Relaxed point defects in MgGa2Te4 (I-4)

Each is one defect in a periodic cell, named by the atoms that it adds and removes. Nearby atoms may have rearranged, and its site needn't be the most stable one. Unless it was free, the lattice is the bulk crystal's, which may come from another functional.

Mg in place of one Te atom (Ga16Mg9Te31, charge -2), relaxed in r2SCAN:
56
Lattice="-12.448 0 0 0 -12.448 0 -6.224 -6.224 11.8095" pbc="T T T"
Mg -12.441 -6.205 0.026
Ga -2.974 -3.181 0.064
Te -10.768 -10.915 1.572
Te -4.628 -10.902 1.645
Te -7.907 -7.836 1.59
Te -1.68 -7.83 1.559
Te -10.659 -4.654 1.563
Te -4.547 -4.68 1.607
Te -7.906 -1.599 1.553
Te -1.63 -1.599 1.679
Ga -12.499 -9.387 2.915
Ga -6.243 -3.141 2.926
Ga -6.313 -9.385 3.03
Ga -12.318 -3.09 3.02
Te -13.971 -11.072 4.234
Te -10.881 -7.686 4.166
Te -4.752 -13.884 4.263
Te -4.744 -7.683 4.334
Te -13.917 -4.821 4.28
Te -7.788 -4.779 4.309
Te -10.946 -13.848 4.464
Te -7.87 -10.981 4.463
Mg -3.076 -9.423 5.793
Ga -12.359 -6.302 5.821
Mg -3.147 -3.142 5.828
Ga -6.286 -12.514 5.938
Ga -6.251 -6.193 5.917
Mg -9.302 -15.499 5.963
Mg -9.603 -9.345 6.133
Ga -12.288 -12.118 6.259
Te -13.935 -14.086 7.411
Te -13.79 -7.872 7.434
Te -4.744 -10.971 7.458
Te -7.629 -7.799 7.478
Te -10.977 -4.779 7.482
Te -4.866 -4.613 7.489
Te -7.738 -13.878 7.604
Mg -11.693 -10.01 8.095
Ga -9.613 -11.975 8.541
Ga -15.547 -12.6 8.742
Ga -15.552 -6.214 8.727
Ga -9.291 -6.287 8.833
Te -10.795 -14.081 10.128
Te -13.93 -10.913 10.117
Te -17.046 -7.925 10.135
Te -14.024 -17.01 10.165
Te -17.094 -14.123 10.237
Te -7.857 -17.054 10.263
Te -7.705 -10.729 10.262
Te -10.806 -7.942 10.292
Ga -15.508 -9.34 11.717
Mg -12.479 -18.656 11.793
Ga -15.555 -15.606 11.785
Ga -9.45 -15.55 11.799
Mg -12.36 -12.59 11.796
Mg -18.66 -6.297 11.794

Mg in place of one Te atom (Ga16Mg9Te31, charge -1, atomic moments summing to 0.4 μB), relaxed in r2SCAN:
56
Lattice="-12.448 0 0 0 -12.448 0 -6.224 -6.224 11.8095" pbc="T T T"
Mg -6.137 -6.369 0.012
Mg -12.396 -6.198 0.066
Ga -2.975 -3.176 0.072
Te -1.679 -7.83 1.543
Te -10.775 -10.922 1.567
Te -4.599 -10.922 1.576
Te -7.941 -7.845 1.568
Te -4.537 -4.676 1.615
Te -10.66 -4.595 1.625
Te -7.868 -1.588 1.579
Te -1.663 -1.552 1.671
Ga -12.519 -9.398 2.9
Ga -6.316 -9.414 2.941
Ga -6.217 -3.146 2.961
Ga -12.33 -2.997 3.028
Te -14.058 -11.068 4.175
Te -10.895 -7.776 4.25
Te -4.773 -7.697 4.248
Te -13.884 -4.795 4.241
Te -4.734 -13.903 4.328
Te -7.832 -11.031 4.384
Te -7.784 -4.745 4.367
Te -10.973 -13.747 4.496
Mg -3.146 -9.412 5.757
Ga -12.362 -6.268 5.811
Mg -15.52 -3.147 5.849
Ga -6.248 -6.253 5.891
Mg -9.335 -15.438 5.985
Ga -6.289 -12.502 5.955
Mg -9.497 -9.459 6.096
Ga -12.409 -11.981 6.172
Te -13.887 -14.001 7.41
Te -13.845 -7.851 7.38
Te -4.762 -10.948 7.47
Te -7.625 -7.831 7.485
Te -10.99 -4.764 7.483
Te -4.726 -4.766 7.458
Te -7.823 -13.77 7.624
Mg -11.734 -10.121 8.166
Ga -9.617 -11.917 8.713
Ga -15.569 -12.58 8.751
Ga -15.511 -6.288 8.831
Ga -9.296 -6.292 8.801
Te -10.795 -14.085 10.148
Te -7.832 -17.061 10.201
Te -14.018 -17.018 10.154
Te -17.126 -14.128 10.21
Te -13.95 -10.918 10.154
Te -17.036 -7.963 10.163
Te -10.804 -8.006 10.214
Te -7.666 -10.719 10.301
Ga -15.593 -15.605 11.764
Ga -9.402 -15.567 11.762
Ga -15.476 -9.335 11.772
Mg -12.454 -6.254 11.752
Mg -6.223 -6.284 11.782

Ga in place of one Te atom (Ga17Mg8Te31, charge +5), relaxed in r2SCAN:
56
Lattice="-12.448 0 0 0 -12.448 0 -6.224 -6.224 11.8095" pbc="T T T"
Ga -9.322 -9.366 0.032
Mg -12.357 -6.232 0.007
Mg -6.31 -12.363 0.115
Mg -6.041 -6.367 0.145
Ga -3.075 -3.358 0.108
Ga -9.397 -2.977 0.112
Te -1.703 -7.843 1.475
Te -1.69 -1.663 1.541
Te -10.735 -10.955 1.573
Te -4.417 -10.997 1.592
Te -10.658 -4.695 1.611
Te -7.829 -7.904 1.662
Te -4.512 -4.74 1.741
Te -7.885 -1.568 1.675
Ga -12.452 -9.379 2.757
Ga -6.093 -9.482 2.924
Ga -12.441 -3.204 2.866
Ga -6.21 -3.129 3.004
Te -11.032 -7.601 4.082
Te -10.926 -13.897 4.191
Te -14.036 -10.955 4.198
Te -14 -4.828 4.248
Te -4.666 -13.882 4.308
Te -7.717 -11.095 4.253
Te -4.662 -7.68 4.273
Te -7.724 -4.822 4.346
Mg -8.665 -8.607 4.978
Ga -12.86 -12.8 5.459
Mg -3.256 -9.469 5.843
Ga -12.335 -6.145 5.762
Ga -6.194 -12.466 5.909
Ga -6.137 -6.219 5.926
Mg -15.534 -3.144 5.879
Mg -9.382 -3.135 5.869
Te -14.027 -7.659 7.342
Te -7.613 -7.848 7.421
Te -7.553 -14.139 7.452
Te -13.771 -14.02 7.519
Te -11.071 -4.695 7.498
Te -4.764 -4.659 7.52
Te -4.835 -10.926 7.566
Ga -9.253 -6.195 8.604
Ga -15.594 -12.536 8.708
Ga -15.638 -6.109 9.001
Ga -12.793 -8.953 9.192
Ga -8.864 -12.898 9.257
Te -7.791 -17.094 10.117
Te -7.767 -10.764 10.144
Te -13.982 -16.951 10.206
Te -10.862 -14.223 10.164
Te -17.016 -14.131 10.215
Te -17.075 -7.944 10.16
Te -10.769 -7.844 10.315
Te -14.038 -10.896 10.354
Ga -9.297 -15.698 11.752
Mg -6.226 -6.28 11.777

Ga in place of one Te atom (Ga17Mg8Te31, charge +4, atomic moments summing to 0.6 μB), loosely relaxed in r2SCAN:
56
Lattice="-12.448 0 0 0 -12.448 0 -6.224 -6.224 11.8095" pbc="T T T"
Mg -6.227 -12.408 0.017
Ga -9.321 -9.4 0.019
Mg -12.359 -6.259 0.02
Ga -9.387 -3.102 0.039
Mg -6.067 -6.354 0.14
Ga -3.061 -3.282 0.09
Te -1.691 -7.857 1.506
Te -1.649 -1.625 1.549
Te -10.723 -10.974 1.591
Te -4.441 -10.988 1.584
Te -7.848 -7.916 1.647
Te -10.693 -4.703 1.625
Te -7.872 -1.607 1.57
Te -4.491 -4.717 1.702
Ga -12.436 -9.395 2.783
Ga -6.112 -9.469 2.912
Ga -12.437 -3.181 2.872
Ga -6.207 -3.125 2.955
Te -11.026 -7.614 4.12
Te -10.917 -13.887 4.209
Te -7.713 -11.12 4.238
Te -14.04 -10.951 4.223
Te -13.98 -4.82 4.248
Te -4.671 -13.882 4.276
Te -4.654 -7.689 4.252
Te -7.728 -4.806 4.301
Mg -8.733 -8.708 5.077
Ga -12.87 -12.806 5.477
Ga -12.355 -6.155 5.801
Mg -3.11 -3.159 5.845
Ga -6.183 -12.473 5.899
Mg -3.241 -9.436 5.879
Ga -6.136 -6.207 5.873
Mg -9.377 -3.145 5.865
Te -14.022 -7.646 7.317
Te -7.574 -14.115 7.444
Te -7.561 -7.834 7.405
Te -13.79 -14.075 7.5
Te -11.028 -4.705 7.505
Te -4.811 -4.63 7.488
Te -4.817 -10.962 7.557
Ga -9.203 -6.206 8.633
Ga -15.599 -12.588 8.733
Ga -15.613 -6.106 8.875
Ga -8.864 -12.861 9.262
Ga -13.191 -8.534 9.716
Te -7.745 -17.057 10.12
Te -17.036 -7.942 10.122
Te -13.983 -16.963 10.178
Te -17.05 -14.185 10.217
Te -10.84 -14.213 10.177
Te -7.734 -10.757 10.169
Te -14.071 -11.007 10.338
Te -10.655 -7.83 10.275
Mg -18.628 -6.288 11.75
Ga -9.28 -15.701 11.764

Ga in place of one Te atom (Ga17Mg8Te31, charge -2, atomic moments summing to 0.4 μB), loosely relaxed in r2SCAN:
56
Lattice="-12.448 0 0 0 -12.448 0 -6.224 -6.224 11.8095" pbc="T T T"
Ga -9.333 -9.369 0
Mg -0.015 -6.224 0.016
Ga -3.031 -3.135 0.016
Te -10.77 -10.902 1.606
Te -4.561 -10.924 1.611
Te -7.885 -7.83 1.597
Te -1.687 -7.842 1.573
Te -10.732 -4.677 1.594
Te -4.548 -4.652 1.594
Te -7.907 -1.587 1.563
Te -1.645 -1.597 1.64
Ga -6.239 -3.12 2.923
Ga -12.498 -9.385 2.952
Ga -6.237 -9.388 2.97
Ga -12.374 -3.112 2.997
Te -10.938 -7.622 4.176
Te -4.758 -13.873 4.299
Te -14.015 -11.058 4.26
Te -4.704 -7.679 4.313
Te -13.967 -4.802 4.3
Te -7.764 -4.764 4.318
Te -10.983 -13.867 4.401
Te -7.807 -10.968 4.372
Mg -9.327 -15.491 5.932
Mg -3.111 -15.534 5.863
Ga -6.296 -12.47 5.946
Mg -15.527 -9.384 5.868
Mg -9.395 -9.203 5.94
Ga -12.427 -6.271 5.87
Ga -6.21 -6.189 5.898
Ga -12.365 -12.197 6.134
Ga -11.044 -10.574 7.438
Te -13.913 -14.008 7.465
Te -4.776 -10.942 7.49
Te -13.795 -7.853 7.496
Te -7.59 -7.744 7.502
Te -10.99 -4.737 7.481
Te -4.771 -4.664 7.476
Te -7.714 -13.923 7.579
Ga -9.597 -12.18 8.689
Ga -15.564 -12.524 8.817
Ga -15.52 -6.256 8.777
Ga -9.307 -6.252 8.843
Te -14.027 -17.019 10.192
Te -7.819 -17.028 10.234
Te -17.1 -14.136 10.24
Te -10.846 -14.138 10.189
Te -14.007 -10.83 10.159
Te -7.786 -10.788 10.245
Te -17.055 -7.92 10.179
Te -10.811 -7.935 10.219
Ga -9.397 -15.577 11.799
Mg -12.41 -12.508 11.778
Ga -15.539 -9.378 11.772
Mg -18.654 -6.27 11.803
Mg -12.436 -6.248 11.773
